Relaxed crystal structures

SrLaAlO4 (P21/c), relaxed in HSE06:
{"group": "P2_1/n", "cell": {"a": 5.75, "b": 7.142, "c": 9.714, "beta": 95.22}, "sites": [["Sr", "4e", 0.2678, 0.3493, 0.5697], ["La", "4e", 0.2838, -0.0041, 0.3057], ["Al", "4e", 0.236, 0.7791, 0.5843], ["O", "4e", 0.2931, 0.0158, 0.5629], ["O", "4e", 0.172, 0.6733, 0.4199], ["O", "4e", 0.499, 0.6691, 0.6472], ["O", "4e", 0.0047, 0.7458, 0.688]]}

Sr6La2Al4O15 (C2), relaxed in HSE06:
{"group": "C2", "cell": {"a": 18.329, "b": 5.819, "c": 7.755, "beta": 90.18}, "sites": [["La", "4c", 0.1637, 0.497, 0.2386], ["Sr", "2a", 0, 0.5253, 0], ["Sr", "2b", 0, 0.613, 0.5], ["Sr", "4c", 0.1434, 0.9753, 0.9554], ["Sr", "4c", 0.1649, -0.0076, 0.4987], ["Al", "4c", 0.0149, 0.0462, 0.2286], ["Al", "4c", 0.3057, -0.0206, 0.2433], ["O", "2a", 0, 0.0577, 0], ["O", "4c", 0.0442, 0.326, 0.2756], ["O", "4c", 0.0855, 0.8402, 0.2516], ["O", "4c", 0.9359, 0.9366, 0.3163], ["O", "4c", 0.2267, 0.1516, 0.2086], ["O", "4c", 0.2782, 0.6874, 0.2428], ["O", "4c", 0.3332, 0.0379, 0.4583], ["O", "4c", 0.3662, 0.0293, 0.0688]]}

Sr3Al2O6 (P21/c), relaxed in HSE06:
{"group": "P2_1/n", "cell": {"a": 11.253, "b": 11.244, "c": 7.965, "beta": 90.2}, "sites": [["Sr", "4e", 0.0036, 0.2532, 0.2509], ["Sr", "4e", 0.2519, 0.2562, 0.0255], ["Sr", "4e", 0.762, 0.2537, 0.0243], ["Sr", "2d", 0, 0, 0.5], ["Sr", "2c", 0.5, 0, 0.5], ["Sr", "2b", 0.5, 0, 0], ["Al", "4e", 0.9994, 0.2126, 0.7503], ["Al", "4e", 0.7706, 0.9852, 0.2173], ["Al", "4e", 0.2296, -0.0107, 0.2181], ["O", "4e", 0.8792, 0.1142, 0.7216], ["O", "4e", 0.8697, 0.8707, 0.2746], ["O", "4e", 0.2511, -0.0025, 1], ["O", "4e", 0.9916, 0.2793, 0.9452], ["O", "4e", 0.8285, 0.119, 0.2988], ["O", "4e", 0.1829, 0.1285, 0.2937], ["O", "4e", 0.9915, 0.2908, 0.5589], ["O", "4e", 0.6363, 0.9226, 0.2825], ["O", "4e", 0.3587, 0.9192, 0.2893]]}

Sr3Al2O6 (R-3c), relaxed in HSE06:
{"group": "R-3c", "cell": {"a": 11.243, "c": 27.732}, "sites": [["Sr", "6a", 0, 0, 0.25], ["Sr", "12c", 0, 0, 0.1266], ["Sr", "18d", 0.5, 0, 0], ["Sr", "18e", 0.5131, 0, 0.25], ["Al", "36f", 0.8518, 0.6948, 0.0306], ["O", "36f", 0.0213, 0.7562, 0.0105], ["O", "36f", 0.8582, 0.7694, 0.0868], ["O", "36f", 0.7752, 0.518, 0.0207]]}

Sr3Al2O6 (R3c), relaxed in HSE06:
{"group": "R3c", "cell": {"a": 11.234, "c": 27.736}, "sites": [["Sr", "6a", 0, 0, 0], ["Sr", "6a", 0, 0, 0.1226], ["Sr", "6a", 0, 0, 0.2465], ["Sr", "18b", 0.0072, 0.4935, 0.3713], ["Sr", "18b", 0.1579, 0.3384, 0.955], ["Al", "18b", 0.0299, 0.5094, 0.5088], ["Al", "18b", 0.1793, 0.3608, 0.0699], ["O", "18b", 0.0188, 0.2493, 0.3826], ["O", "18b", 0.0641, 0.1852, 0.0617], ["O", "18b", 0.0761, 0.3883, 0.5286], ["O", "18b", 0.0944, 0.2284, 0.2856], ["O", "18b", 0.1837, 0.4351, 0.6259], ["O", "18b", 0.186, 0.0922, 0.6864]]}

Sr3LaAl3O9 (R3c), relaxed in HSE06:
{"group": "R3c", "cell": {"a": 11.454, "c": 26.777}, "sites": [["La", "6a", 0, 0, 0], ["La", "6a", 0, 0, 0.2238], ["Sr", "18b", -0.0277, 0.466, 0.3806], ["Sr", "18b", 0.1783, 0.3504, 0.9568], ["Al", "18b", 0.0375, 0.5351, 0.51], ["Al", "18b", 0.2044, 0.364, 0.0711], ["O", "18b", -0.0071, 0.2325, 0.3846], ["O", "18b", 0.1071, 0.192, 0.0525], ["O", "18b", 0.0629, 0.4052, 0.5313], ["O", "18b", 0.0806, 0.2169, 0.2848], ["O", "18b", 0.172, 0.442, 0.6288], ["O", "18b", 0.2001, 0.0557, 0.6894]]}

Sr3Al2O6 (P21212), relaxed in HSE06:
{"group": "P2_12_12", "cell": {"a": 11.229, "b": 7.969, "c": 11.286}, "sites": [["Sr", "4c", 0.2526, 0.2469, 0.2543], ["Sr", "4c", 0.2535, 0.0368, 0.5121], ["Sr", "4c", 0.2536, 0.0123, 0.0142], ["Sr", "2b", 0, 0.5, 0.2338], ["Sr", "2b", 0, 0.5, 0.7408], ["Sr", "2a", 0, 0, 0.7553], ["Al", "4c", 0.2116, 0.7498, 0.2432], ["Al", "4c", 0.9881, 0.2166, 0.4757], ["Al", "4c", 0.9868, 0.2188, 0.0163], ["O", "4c", 0.1103, 0.7285, 0.3606], ["O", "4c", 0.1304, 0.7183, 0.1108], ["O", "2a", 0, 0, 0.5058], ["O", "2a", 0, 0, 0.0043], ["O", "4c", 0.2805, 0.9431, 0.2341], ["O", "4c", 0.1294, 0.2906, 0.4339], ["O", "4c", 0.119, 0.301, 0.0774], ["O", "4c", 0.2895, 0.5585, 0.2586], ["O", "4c", 0.9129, 0.2942, 0.6002], ["O", "4c", 0.9296, 0.275, 0.8781]]}

Sr6La2Al4O15 (Cmc21), relaxed in r2SCAN:
{"group": "Cmc2_1", "cell": {"a": 11.353, "b": 19.849, "c": 6.774}, "sites": [["Sr", "4a", 0, 0.003, 0.02], ["Sr", "4a", 0, 0.3478, 0.4809], ["Sr", "4a", 0, 0.1793, 0.1977], ["Sr", "8b", 0.2628, 0.9203, 0.1753], ["Sr", "4a", 0, 0.4792, 0.8422], ["La", "8b", 0.719, 0.7584, 0.8527], ["Al", "4a", 0, 0.3366, 0.0342], ["Al", "4a", 0, 0.1758, 0.6863], ["Al", "8b", 0.2647, 0.9095, 0.6853], ["O", "4a", 0, 0.2445, 0.8639], ["O", "8b", 0.3732, 0.8722, 0.8501], ["O", "4a", 0, 0.4145, 0.1722], ["O", "8b", 0.6196, 0.7965, 0.1871], ["O", "4a", 0, 0.9061, 0.2755], ["O", "8b", 0.85, 0.0458, 0.2954], ["O", "8b", 0.6496, 0.0412, 0.0287], ["O", "8b", 0.6276, 0.3068, 0.049], ["O", "8b", 0.7142, 0.6631, 0.0639]]}

Sr6La2Al4O15 (Cc), relaxed in HSE06:
{"group": "Cc", "cell": {"a": 11.331, "b": 19.758, "c": 6.816, "beta": 90.05}, "sites": [["Sr", "4a", 0, 0.0017, 0.02], ["Sr", "4a", -0.0006, 0.3446, 0.4932], ["Sr", "4a", 0.0116, 0.1785, 0.2094], ["Sr", "4a", 0.261, 0.9141, 0.191], ["Sr", "4a", 0.7247, 0.9229, 0.1878], ["Sr", "4a", -0.0105, 0.4793, 0.8579], ["La", "4a", 0.7242, 0.7644, 0.8665], ["La", "4a", 0.2865, 0.7532, 0.8668], ["Al", "4a", -0.0012, 0.3359, 0.0489], ["Al", "4a", 0.0094, 0.1757, 0.6986], ["Al", "4a", 0.2603, 0.9055, 0.6978], ["Al", "4a", 0.732, 0.9139, 0.6952], ["O", "4a", 0.0042, 0.2438, 0.879], ["O", "4a", 0.3702, 0.8709, 0.8667], ["O", "4a", 0.6268, 0.875, 0.8642], ["O", "4a", -0.0059, 0.4137, 0.1878], ["O", "4a", 0.6224, 0.7989, 0.1979], ["O", "4a", 0.3822, 0.793, 0.199], ["O", "4a", 0.0373, 0.906, 0.282], ["O", "4a", 0.8384, 0.032, 0.2939], ["O", "4a", 0.129, 0.0645, 0.2985], ["O", "4a", 0.6356, 0.0437, 0.0392], ["O", "4a", 0.334, 0.0363, 0.0509], ["O", "4a", 0.6278, 0.2941, 0.057], ["O", "4a", 0.3748, 0.316, 0.0728], ["O", "4a", 0.7329, 0.6701, 0.0705], ["O", "4a", 0.2952, 0.6573, 0.0826]]}
